Relaxed structures: Pm-3m MgAg(110) on I4mm BaSrTi2O6(100) [perovskite (110)]

3 cells of MgAg(110) on 1 of BaSrTi2O6(100), with [1-11] along [010]; the film is strained by −1.5% and −2.0% in the plane and +1.2% along its normal. The learned potential PET-MAD placed the film on the substrate, for up to three pairs of terminations. DFT then relaxed up to 6 Å on each side of the interface, with the rest of the substrate held and the rest of the film rigid, and the same atoms of each slab alone.

The interface (15 Ag, 7 Ba, 15 Mg, 42 O, 7 Sr and 14 Ti atoms), relaxed in r2SCAN+rVV10:
100
Lattice="5.5771 0 0 0 7.928 0 0 0 44.8" pbc="T T F"
O 1.207 2.054 7.208
O 4.337 5.779 7.207
Ba 5.574 7.88 8.13
O 2.77 7.865 8.253
Ti 2.512 1.963 8.368
O 2.804 3.895 8.367
Sr 5.548 3.917 8.379
Ti 3.041 5.895 8.376
O 4.341 1.905 9.583
O 1.213 5.858 9.562
O 1.497 1.866 9.857
O 4.062 5.955 9.863
Ti 5.515 1.982 11.093
Ba 2.774 3.931 11.134
O 5.566 3.871 11.089
Ti 0.052 5.98 11.09
O 0.016 7.843 11.101
Sr 2.796 7.917 11.125
O 1.398 1.908 12.496
O 4.179 1.908 12.496
O 1.391 5.872 12.503
O 4.186 5.872 12.503
Ti 2.788 1.984 13.893
O 2.788 3.88 13.893
Sr 0 3.954 13.893
Ti 2.788 5.948 13.893
O 2.788 7.844 13.893
Ba 0 7.895 13.893
O 1.398 1.908 15.291
O 4.179 1.908 15.291
O 1.391 5.872 15.284
O 4.186 5.872 15.284
Ti 0 1.984 16.682
O 0 3.88 16.682
Ba 2.788 3.931 16.682
Ti 0 5.948 16.682
O 0 7.844 16.682
Sr 2.788 7.918 16.682
O 1.398 1.908 18.073
O 4.179 1.908 18.073
O 1.391 5.872 18.08
O 4.186 5.872 18.08
Ti 2.788 1.984 19.471
O 2.788 3.88 19.471
Sr 0 3.954 19.471
Ti 2.788 5.948 19.471
O 2.788 7.844 19.471
Ba 0 7.895 19.471
O 4.214 1.939 20.849
O 1.428 1.902 20.939
O 1.359 5.874 20.879
O 4.151 5.899 20.945
Ba 2.79 3.904 22.227
Ti 5.558 5.922 22.234
Sr 2.792 7.901 22.21
Ti 0.033 1.918 22.26
O 0.001 3.913 22.332
O 5.566 7.866 22.287
O 4.043 1.848 23.541
O 1.484 5.996 23.636
O 1.261 1.914 23.81
O 4.305 5.9 23.858
Sr 0.043 3.904 24.941
Ti 2.965 1.943 25.021
O 2.724 3.93 24.986
Ti 2.705 5.808 24.967
Ba 0.029 7.883 25.143
O 2.845 7.924 25.318
O 4.359 2.145 26.159
O 1.615 5.934 26.496
Mg 2.61 7.558 27.394
Mg 4.427 2.463 28.054
Mg 1.105 4.935 28.102
Ag 1.614 2.109 28.298
Ag 3.958 5.245 28.355
Ag 5.412 7.674 28.502
Ag 3.615 1.022 30.422
Ag 1.884 6.394 30.393
Mg 2.735 3.705 30.51
Ag 5.528 3.664 30.488
Mg 0.858 1.048 30.687
Mg 4.646 6.315 30.73
Ag 1.819 2.368 32.936
Mg 4.608 2.368 32.936
Mg 0.89 5.01 32.936
Ag 3.678 5.01 32.936
Mg 2.749 7.653 32.936
Ag 5.537 7.653 32.936
Mg 0.89 1.047 35.216
Mg 2.749 3.69 35.216
Mg 4.609 6.332 35.216
Ag 3.678 1.046 35.322
Ag 5.537 3.689 35.322
Ag 1.818 6.332 35.322
Ag 1.818 2.37 37.457
Ag 3.677 5.012 37.457
Ag 5.536 7.655 37.457
Mg 4.605 2.371 37.731
Mg 0.887 5.013 37.731
Mg 2.746 7.656 37.731

The strained slab of Pm-3m MgAg(110) alone (15 Ag and 15 Mg atoms), relaxed in r2SCAN+rVV10:
30
Lattice="5.5771 0 0 0 7.928 0 0 0 23.04" pbc="T T F"
Mg 4.616 2.378 6.675
Mg 0.898 5.02 6.675
Mg 2.757 7.663 6.675
Ag 1.827 2.378 6.956
Ag 3.687 5.02 6.956
Ag 5.545 7.663 6.956
Ag 3.688 1.056 9.126
Ag 5.547 3.698 9.126
Ag 1.829 6.341 9.126
Mg 0.899 1.055 9.201
Mg 2.758 3.698 9.201
Mg 4.617 6.341 9.201
Ag 1.829 2.376 11.522
Mg 4.618 2.376 11.522
Mg 0.9 5.019 11.522
Ag 3.688 5.019 11.522
Mg 2.759 7.661 11.522
Ag 5.547 7.661 11.522
Mg 0.9 1.055 13.802
Mg 2.76 3.698 13.802
Mg 4.619 6.341 13.802
Ag 3.688 1.055 13.907
Ag 5.546 3.697 13.907
Ag 1.828 6.34 13.907
Ag 1.828 2.378 16.043
Ag 3.687 5.021 16.043
Ag 5.546 7.663 16.043
Mg 4.615 2.379 16.317
Mg 0.897 5.022 16.317
Mg 2.756 7.664 16.317
